Relaxed structures from a DFT study of Bi on Si's site in Si (Fd-3m)

They can include metastable forms and reference structures, such as a clean host or a free molecule. Learned potentials proposed many of the starting structures, and made any amorphous part.

A periodic cell (BiSi255, net moment 1 μB), relaxed in r2SCAN:
256
Lattice="-10.8885 10.8885 10.8885 10.8885 -10.8885 10.8885 10.8885 10.8885 -10.8885" pbc="T T T"
Si 9.527 9.528 -9.527
Si 10.894 8.173 -8.167
Si 8.165 10.889 -8.166
Si 9.537 6.816 -6.805
Si 6.804 9.528 -6.806
Si 6.806 14.969 -6.805
Si 5.445 5.45 -5.442
Si 10.889 5.445 -5.445
Si 16.33 5.443 -5.445
Si 8.166 8.168 -5.445
Si 8.164 13.609 -5.445
Si 5.445 16.329 -5.442
Si 4.086 4.111 -4.055
Si 9.53 4.085 -4.081
Si 6.805 6.809 -4.081
Si 12.249 6.804 -4.086
Si 4.081 9.528 -4.083
Si 9.525 9.528 -4.086
Si 6.793 12.25 -4.094
Si 4.082 14.969 -4.081
Si 5.445 2.724 -2.716
Si 10.889 2.721 -2.721
Si 16.33 2.721 -2.722
Si 8.165 5.444 -2.722
Si 13.607 5.426 -2.74
Si 2.719 5.463 -2.703
Si 5.442 8.168 -2.721
Si 10.885 8.164 -2.725
Si 2.721 10.889 -2.722
Si 8.147 10.886 -2.74
Si 5.442 13.609 -2.722
Si 2.723 16.314 -2.703
Si 4.084 1.363 -1.357
Si 14.97 1.361 -1.36
Si 20.413 1.361 -1.358
Si 1.36 4.085 -1.358
Si 6.805 4.085 -1.357
Si 12.249 4.08 -1.362
Si 17.694 4.08 -1.362
Si 9.527 6.806 -1.36
Si 14.975 6.778 -1.388
Si 1.36 9.528 -1.36
Si 6.801 9.528 -1.362
Si 12.248 9.527 -1.369
Si 4.082 12.249 -1.36
Si 9.499 12.254 -1.388
Si 6.801 14.973 -1.362
Si 4.082 17.692 -1.358
Si 1.358 20.414 -1.357
Si 9.537 1.361 -1.349
Si 4.082 6.816 -1.349
Si 1.36 14.961 -1.35
Si -0.001 0.001 0.002
Si 5.443 -0.001 0.002
Si 10.894 -0.001 0.007
Si 16.325 0.001 0.007
Si 2.72 2.722 0.002
Si 8.166 2.721 0.002
Si 13.609 2.721 0
Si 0 5.444 0.002
Si 5.442 5.445 0.002
Si 10.885 5.44 -0.002
Si 16.334 5.439 -0.002
Si 13.6 8.121 -0.045
Si 2.72 8.173 0.007
Si 8.161 8.164 -0.002
Si 0 10.889 0
Si 5.442 10.888 0
Si 10.842 10.879 -0.045
Si 2.722 13.604 0.007
Si 8.16 13.613 -0.002
Si 0 16.332 0.002
Si 4.079 -1.359 1.362
Si 9.527 -1.361 1.362
Si 14.968 -1.361 1.364
Si 1.362 1.359 1.362
Si 6.804 1.36 1.362
Si 12.251 1.361 1.364
Si 17.692 1.361 1.363
Si -1.351 4.072 1.361
Si 4.081 4.083 1.362
Si 9.525 4.08 1.362
Si 14.972 4.079 1.36
Si 1.36 6.806 1.363
Si 6.801 6.804 1.362
Si 12.248 6.797 1.361
Si -1.358 9.526 1.36
Si 4.082 9.53 1.364
Si 9.518 9.527 1.361
Si 1.36 12.247 1.364
Si 6.8 12.251 1.36
Si -1.359 14.973 1.362
Si 4.082 14.971 1.362
Si 1.361 17.694 1.362
Si 5.437 -2.716 2.724
Si 10.887 -2.721 2.723
Si 16.332 -2.721 2.722
Si 2.721 0 2.722
Si 8.165 0 2.722
Si 13.61 0 2.723
Si 0.005 2.716 2.724
Si 5.437 2.716 2.721
Si 10.887 2.721 2.722
Si 16.332 2.721 2.723
Si -2.705 5.426 2.725
Si 2.721 5.444 2.722
Si 8.147 5.426 2.72
Si 13.609 5.437 2.723
Si 10.842 8.121 2.713
Si 0 8.166 2.723
Si 5.442 8.166 2.722
Si -2.716 10.889 2.722
Si 2.721 10.889 2.723
Si 8.158 10.888 2.723
Si 0 13.611 2.722
Si 5.442 13.611 2.723
Si 2.721 16.333 2.722
Si -2.705 16.351 2.72
Si 4.081 -4.083 4.083
Si 9.525 -4.08 4.083
Si 14.972 -4.079 4.085
Si 1.363 -1.358 4.083
Si 6.804 -1.36 4.083
Si 12.251 -1.361 4.081
Si -1.362 1.36 4.083
Si 4.079 1.358 4.083
Si 9.527 1.361 4.083
Si 14.968 1.361 4.081
Si 1.361 4.083 4.083
Si 6.793 4.072 4.084
Si 12.247 4.079 4.085
Si -1.359 6.804 4.083
Si 4.082 6.806 4.083
Si 9.499 6.778 4.088
Si 14.971 6.797 4.084
Si -4.076 9.527 4.084
Si 1.36 9.53 4.081
Si 6.8 9.526 4.085
Si 4.082 12.247 4.081
Si 9.518 12.25 4.084
Si -1.358 12.251 4.085
Si -4.057 14.999 4.088
Si 1.36 14.971 4.083
Si 6.801 14.973 4.083
Si 12.083 9.362 4.249
Si 10.885 -5.441 5.447
Si 2.72 -2.722 5.443
Si 8.166 -2.721 5.443
Si 13.609 -2.721 5.445
Si -0.001 -0.001 5.443
Si 5.443 0.001 5.443
Si 10.894 0.001 5.438
Si 16.326 -0.001 5.439
Si 2.722 2.722 5.443
Si 8.164 2.721 5.443
Si 13.61 2.721 5.445
Si 0 5.445 5.443
Si 5.442 5.444 5.443
Si 10.885 5.439 5.447
Si -2.72 8.164 5.447
Si 2.722 8.173 5.439
Si 8.16 8.164 5.447
Si 0 10.888 5.445
Si 5.442 10.889 5.445
Si -2.718 13.613 5.447
Si 2.72 13.604 5.439
Si 8.162 13.613 5.447
Si 13.619 8.121 5.49
Si -5.4 10.879 5.49
Si 10.842 10.898 5.49
Si 9.527 -6.806 6.805
Si 6.805 -4.085 6.802
Si 12.249 -4.08 6.807
Si 4.084 -1.363 6.802
Si 9.537 -1.361 6.795
Si 1.358 1.363 6.802
Si 6.806 1.361 6.803
Si 12.249 1.361 6.805
Si -1.363 4.085 6.802
Si 4.082 4.085 6.803
Si 9.525 4.079 6.807
Si -4.085 6.806 6.805
Si 1.36 6.816 6.795
Si 6.8 6.804 6.807
Si 12.244 6.777 6.834
Si -6.806 9.527 6.814
Si -1.359 9.528 6.807
Si 4.082 9.528 6.805
Si 9.499 9.523 6.833
Si 1.36 12.249 6.805
Si 6.801 12.249 6.807
Si -4.056 12.254 6.834
Si 4.082 14.961 6.795
Si 8.184 0.002 8.148
Si 2.723 5.463 8.148
Si 10.885 -8.164 8.171
Si 8.165 -5.444 8.167
Si 5.445 -2.724 8.161
Si 10.889 -2.721 8.166
Si 2.721 0 8.159
Si -0.003 2.724 8.161
Si 5.445 2.724 8.163
Si 10.889 2.721 8.168
Si -2.723 5.444 8.167
Si 8.166 5.445 8.166
Si -5.443 8.164 8.17
Si 0 8.168 8.166
Si 5.442 8.168 8.168
Si 10.885 8.164 8.172
Si -8.167 10.889 8.174
Si -2.705 10.886 8.185
Si 2.721 10.889 8.167
Si 8.147 10.891 8.185
Si 9.53 -4.084 9.526
Si 6.832 -1.366 9.5
Si 4.083 1.362 9.519
Si 9.529 1.361 9.526
Si 1.355 4.111 9.5
Si 6.804 4.083 9.528
Si -1.363 6.809 9.526
Si 4.082 6.808 9.527
Si 9.525 6.804 9.532
Si -4.083 9.528 9.531
Si 1.361 9.528 9.528
Si 6.793 9.527 9.539
Si 5.488 0.009 10.844
Si 2.731 2.767 10.844
Si 8.166 -8.168 10.89
Si 8.171 -2.724 10.887
Si 8.169 2.724 10.887
Si -5.447 5.445 10.89
Si -0.003 5.45 10.887
Si 5.445 5.448 10.887
Si -8.167 8.166 10.89
Si -2.724 8.168 10.89
Si 2.722 8.168 10.889
Si 8.165 8.168 10.89
Si 4.247 -1.526 12.085
Si 1.194 1.527 12.084
Si 6.832 -4.111 12.245
Si 6.813 1.362 12.249
Si -1.39 4.111 12.245
Si 4.083 4.092 12.249
Si -4.095 6.816 12.25
Si 1.358 6.809 12.248
Si 6.806 6.808 12.25
Si 5.488 -2.767 13.62
Bi 2.721 0 13.611
Si -0.046 2.767 13.62
Si 5.488 2.767 13.602
Si -2.742 5.463 13.613
Si 2.721 5.452 13.611
Si 1.359 4.092 14.973
Si 4.248 1.527 15.138
Si 2.711 2.767 16.378
Si 1.359 1.362 17.703
